Relaxed structures from a DFT study of CH3CH adsorbed on Si-terminated tetragonal WSi2(112)

They can include metastable forms and reference structures, such as a clean host or a free molecule. Learned potentials proposed many of the starting structures, and made any amorphous part.

A slab (C2H4Si60W24), relaxed in rev-vdW-DF2 with the first 48 atoms held:
90
Lattice="12.8777 0 0 -3.2607 9.6582 0 0 0 25" pbc="T T F"
Si 3.079 3.092 6
Si 9.518 3.092 6
Si -0.154 6.311 6
Si 6.285 6.311 6
Si 3.051 9.531 6
Si 9.49 9.531 6
Si 5.51 2.3 6.67
Si 11.949 2.3 6.67
Si 2.276 5.519 6.67
Si 8.715 5.519 6.67
Si -0.957 8.739 6.67
Si 5.482 8.739 6.67
W 1.479 1.485 7.322
W 7.918 1.485 7.322
W 4.685 4.705 7.322
W 11.124 4.705 7.322
W 1.451 7.924 7.322
W 7.89 7.924 7.322
Si 3.887 0.671 7.973
Si 10.326 0.671 7.973
Si 0.654 3.89 7.973
Si 7.093 3.89 7.973
Si 3.86 7.109 7.973
Si 10.299 7.109 7.973
Si 3.085 3.098 8.643
Si 9.524 3.098 8.643
Si -0.148 6.317 8.643
Si 6.29 6.317 8.643
Si 3.057 9.537 8.643
Si 9.496 9.537 8.643
W 5.493 2.283 9.294
W 11.932 2.283 9.294
W 2.26 5.503 9.294
W 8.699 5.503 9.294
W -0.973 8.722 9.294
W 5.465 8.722 9.294
Si 1.462 1.468 9.946
Si 7.901 1.468 9.946
Si 4.668 4.688 9.946
Si 11.107 4.688 9.946
Si 1.435 7.907 9.946
Si 7.874 7.907 9.946
Si 3.893 0.676 10.616
Si 10.332 0.676 10.616
Si 0.66 3.896 10.616
Si 7.099 3.896 10.616
Si 3.866 7.115 10.616
Si 10.304 7.115 10.616
W 3.076 3.09 11.271
W 9.511 3.092 11.273
W -0.164 6.31 11.271
W 6.288 6.306 11.278
W 3.047 9.529 11.271
W 9.488 9.527 11.276
Si 5.506 2.289 11.874
Si 11.941 2.304 11.878
Si 2.274 5.516 11.879
Si 8.73 5.516 11.894
Si -0.965 8.724 11.886
Si 5.487 8.732 11.879
Si 1.447 1.483 12.746
Si 4.645 4.69 12.746
Si 7.883 1.472 12.755
Si 11.079 4.694 12.795
Si 1.418 7.917 12.756
Si 7.867 7.905 12.766
W 3.924 0.707 13.18
W 10.361 0.702 13.18
W 0.69 3.922 13.175
W 7.123 3.907 13.174
W 3.892 7.144 13.178
W 10.339 7.148 13.243
Si 3.031 3.107 13.891
Si 9.48 3.101 13.889
Si -0.183 6.322 13.87
Si 6.198 6.327 13.88
Si 2.998 9.541 13.886
Si 9.451 9.558 13.879
Si 5.406 2.538 14.37
Si 11.874 2.498 14.386
Si 2.176 5.746 14.391
Si 8.452 5.724 14.408
Si -1.052 9.005 14.379
Si 5.359 8.997 14.381
C 9.644 6.58 15.476
H 9.169 7.467 15.924
H 11.053 4.995 16.001
C 10.596 5.896 16.439
H -1.463 6.575 16.733
H 10.075 5.591 17.363

A slab (C2H4Si60W24), relaxed in rev-vdW-DF2 with the first 48 atoms held:
90
Lattice="12.8777 0 0 -3.2607 9.6582 0 0 0 25" pbc="T T F"
Si 3.079 3.092 6
Si 9.518 3.092 6
Si -0.154 6.311 6
Si 6.285 6.311 6
Si 3.051 9.531 6
Si 9.49 9.531 6
Si 5.51 2.3 6.67
Si 11.949 2.3 6.67
Si 2.276 5.519 6.67
Si 8.715 5.519 6.67
Si -0.957 8.739 6.67
Si 5.482 8.739 6.67
W 1.479 1.485 7.322
W 7.918 1.485 7.322
W 4.685 4.705 7.322
W 11.124 4.705 7.322
W 1.451 7.924 7.322
W 7.89 7.924 7.322
Si 3.887 0.671 7.973
Si 10.326 0.671 7.973
Si 0.654 3.89 7.973
Si 7.093 3.89 7.973
Si 3.86 7.109 7.973
Si 10.299 7.109 7.973
Si 3.085 3.098 8.643
Si 9.524 3.098 8.643
Si -0.148 6.317 8.643
Si 6.29 6.317 8.643
Si 3.057 9.537 8.643
Si 9.496 9.537 8.643
W 5.493 2.283 9.294
W 11.932 2.283 9.294
W 2.26 5.503 9.294
W 8.699 5.503 9.294
W -0.973 8.722 9.294
W 5.465 8.722 9.294
Si 1.462 1.468 9.946
Si 7.901 1.468 9.946
Si 4.668 4.688 9.946
Si 11.107 4.688 9.946
Si 1.435 7.907 9.946
Si 7.874 7.907 9.946
Si 3.893 0.676 10.616
Si 10.332 0.676 10.616
Si 0.66 3.896 10.616
Si 7.099 3.896 10.616
Si 3.866 7.115 10.616
Si 10.304 7.115 10.616
W 3.074 3.093 11.267
W 9.511 3.087 11.272
W -0.151 6.305 11.286
W 6.276 6.311 11.269
W 3.049 9.522 11.271
W 9.504 9.546 11.34
Si 5.507 2.301 11.876
Si 11.945 2.291 11.88
Si 2.277 5.51 11.879
Si 8.699 5.509 11.877
Si -0.967 8.733 11.898
Si 5.48 8.729 11.88
Si 1.484 1.511 12.677
Si 11.078 4.692 12.742
Si 1.436 7.904 12.733
Si 7.843 7.896 12.741
Si 7.887 1.464 12.752
Si 4.654 4.688 12.764
W 10.317 7.116 13.142
W 3.923 0.694 13.175
W 10.372 0.702 13.195
W 0.68 3.926 13.184
W 7.12 3.917 13.185
W 3.888 7.14 13.184
Si 3.04 3.084 13.876
Si 9.447 3.111 13.884
Si -0.2 6.324 13.904
Si 6.238 6.319 13.892
Si 3.002 9.529 13.886
Si 9.38 9.399 14.008
Si 11.779 2.586 14.346
Si 5.447 2.447 14.373
Si 2.228 5.674 14.384
Si 8.623 5.744 14.381
Si -0.917 8.815 14.429
Si 5.389 8.953 14.386
C -2.302 9.462 15.579
H 1.728 1.798 16.007
H -2.719 8.59 16.117
C 1.15 0.997 16.493
H 0.183 1.432 16.8
H 1.686 0.699 17.408

A slab (C2H4Si60W24), relaxed in rev-vdW-DF2 with the first 48 atoms held:
90
Lattice="12.8777 0 0 -3.2607 9.6582 0 0 0 25" pbc="T T F"
Si 3.079 3.092 6
Si 9.518 3.092 6
Si -0.154 6.311 6
Si 6.285 6.311 6
Si 3.051 9.531 6
Si 9.49 9.531 6
Si 5.51 2.3 6.67
Si 11.949 2.3 6.67
Si 2.276 5.519 6.67
Si 8.715 5.519 6.67
Si -0.957 8.739 6.67
Si 5.482 8.739 6.67
W 1.479 1.485 7.322
W 7.918 1.485 7.322
W 4.685 4.705 7.322
W 11.124 4.705 7.322
W 1.451 7.924 7.322
W 7.89 7.924 7.322
Si 3.887 0.671 7.973
Si 10.326 0.671 7.973
Si 0.654 3.89 7.973
Si 7.093 3.89 7.973
Si 3.86 7.109 7.973
Si 10.299 7.109 7.973
Si 3.085 3.098 8.643
Si 9.524 3.098 8.643
Si -0.148 6.317 8.643
Si 6.29 6.317 8.643
Si 3.057 9.537 8.643
Si 9.496 9.537 8.643
W 5.493 2.283 9.294
W 11.932 2.283 9.294
W 2.26 5.503 9.294
W 8.699 5.503 9.294
W -0.973 8.722 9.294
W 5.465 8.722 9.294
Si 1.462 1.468 9.946
Si 7.901 1.468 9.946
Si 4.668 4.688 9.946
Si 11.107 4.688 9.946
Si 1.435 7.907 9.946
Si 7.874 7.907 9.946
Si 3.893 0.676 10.616
Si 10.332 0.676 10.616
Si 0.66 3.896 10.616
Si 7.099 3.896 10.616
Si 3.866 7.115 10.616
Si 10.304 7.115 10.616
W 3.073 3.094 11.269
W 9.511 3.088 11.271
W -0.152 6.305 11.29
W 6.276 6.309 11.268
W 3.05 9.521 11.269
W 9.504 9.546 11.335
Si 5.51 2.301 11.874
Si 11.943 2.294 11.884
Si 2.276 5.509 11.88
Si 8.7 5.51 11.876
Si -0.967 8.732 11.897
Si 5.479 8.729 11.88
Si 1.488 1.514 12.66
Si 11.078 4.69 12.748
Si 1.436 7.904 12.738
Si 7.839 7.894 12.744
Si 7.885 1.463 12.755
Si 4.649 4.686 12.768
W 10.315 7.119 13.149
W 3.927 0.693 13.166
W 10.37 0.701 13.191
W 0.681 3.923 13.189
W 7.12 3.917 13.184
W 3.889 7.139 13.184
Si 3.031 3.075 13.888
Si 9.447 3.106 13.882
Si -0.201 6.324 13.911
Si 6.24 6.316 13.891
Si 3.005 9.53 13.885
Si 9.386 9.413 13.983
Si 5.436 2.457 14.369
Si 11.779 2.582 14.362
Si 2.221 5.684 14.382
Si 8.628 5.731 14.377
Si -0.928 8.843 14.427
Si 5.397 8.945 14.387
C -2.274 9.623 15.528
H 1.236 1.007 15.79
H 9.773 7.826 16.471
C -2.859 8.87 16.723
H 9.097 9.354 17.086
H -2.137 8.861 17.555

A slab (C2H4Si60W24), relaxed in rev-vdW-DF2 with the first 48 atoms held:
90
Lattice="12.8777 0 0 -3.2607 9.6582 0 0 0 25" pbc="T T F"
Si 3.079 3.092 6
Si 9.518 3.092 6
Si -0.154 6.311 6
Si 6.285 6.311 6
Si 3.051 9.531 6
Si 9.49 9.531 6
Si 5.51 2.3 6.67
Si 11.949 2.3 6.67
Si 2.276 5.519 6.67
Si 8.715 5.519 6.67
Si -0.957 8.739 6.67
Si 5.482 8.739 6.67
W 1.479 1.485 7.322
W 7.918 1.485 7.322
W 4.685 4.705 7.322
W 11.124 4.705 7.322
W 1.451 7.924 7.322
W 7.89 7.924 7.322
Si 3.887 0.671 7.973
Si 10.326 0.671 7.973
Si 0.654 3.89 7.973
Si 7.093 3.89 7.973
Si 3.86 7.109 7.973
Si 10.299 7.109 7.973
Si 3.085 3.098 8.643
Si 9.524 3.098 8.643
Si -0.148 6.317 8.643
Si 6.29 6.317 8.643
Si 3.057 9.537 8.643
Si 9.496 9.537 8.643
W 5.493 2.283 9.294
W 11.932 2.283 9.294
W 2.26 5.503 9.294
W 8.699 5.503 9.294
W -0.973 8.722 9.294
W 5.465 8.722 9.294
Si 1.462 1.468 9.946
Si 7.901 1.468 9.946
Si 4.668 4.688 9.946
Si 11.107 4.688 9.946
Si 1.435 7.907 9.946
Si 7.874 7.907 9.946
Si 3.893 0.676 10.616
Si 10.332 0.676 10.616
Si 0.66 3.896 10.616
Si 7.099 3.896 10.616
Si 3.866 7.115 10.616
Si 10.304 7.115 10.616
W 3.072 3.09 11.277
W 9.518 3.085 11.269
W -0.155 6.303 11.274
W 6.282 6.306 11.272
W 3.047 9.527 11.272
W 9.487 9.533 11.284
Si 5.507 2.297 11.879
Si 11.946 2.312 11.896
Si 2.261 5.512 11.884
Si 8.717 5.513 11.879
Si -0.964 8.743 11.881
Si 5.47 8.736 11.873
Si 4.684 4.676 12.746
Si 1.448 7.893 12.748
Si 7.875 7.881 12.742
Si 1.462 1.46 12.768
Si 7.901 1.451 12.761
Si 11.115 4.658 12.766
W 3.918 0.706 13.177
W 10.345 0.698 13.171
W 0.689 3.931 13.246
W 7.128 3.924 13.179
W 3.895 7.149 13.179
W 10.336 7.138 13.18
Si 3.105 3.043 13.881
Si 9.526 3.034 13.885
Si -0.136 6.267 13.875
Si 6.301 6.262 13.891
Si 9.505 9.426 13.891
Si 3.06 9.488 13.89
Si 12.187 2.006 14.4
Si 5.729 2.208 14.386
Si 2.564 5.415 14.373
Si 8.961 5.401 14.384
Si -0.667 8.597 14.384
Si 5.72 8.634 14.367
C 0.02 3.294 15.464
H -0.742 4.005 15.812
H 1.745 2.18 16.219
C 1.052 2.978 16.532
H 1.662 3.867 16.776
H 0.566 2.648 17.466
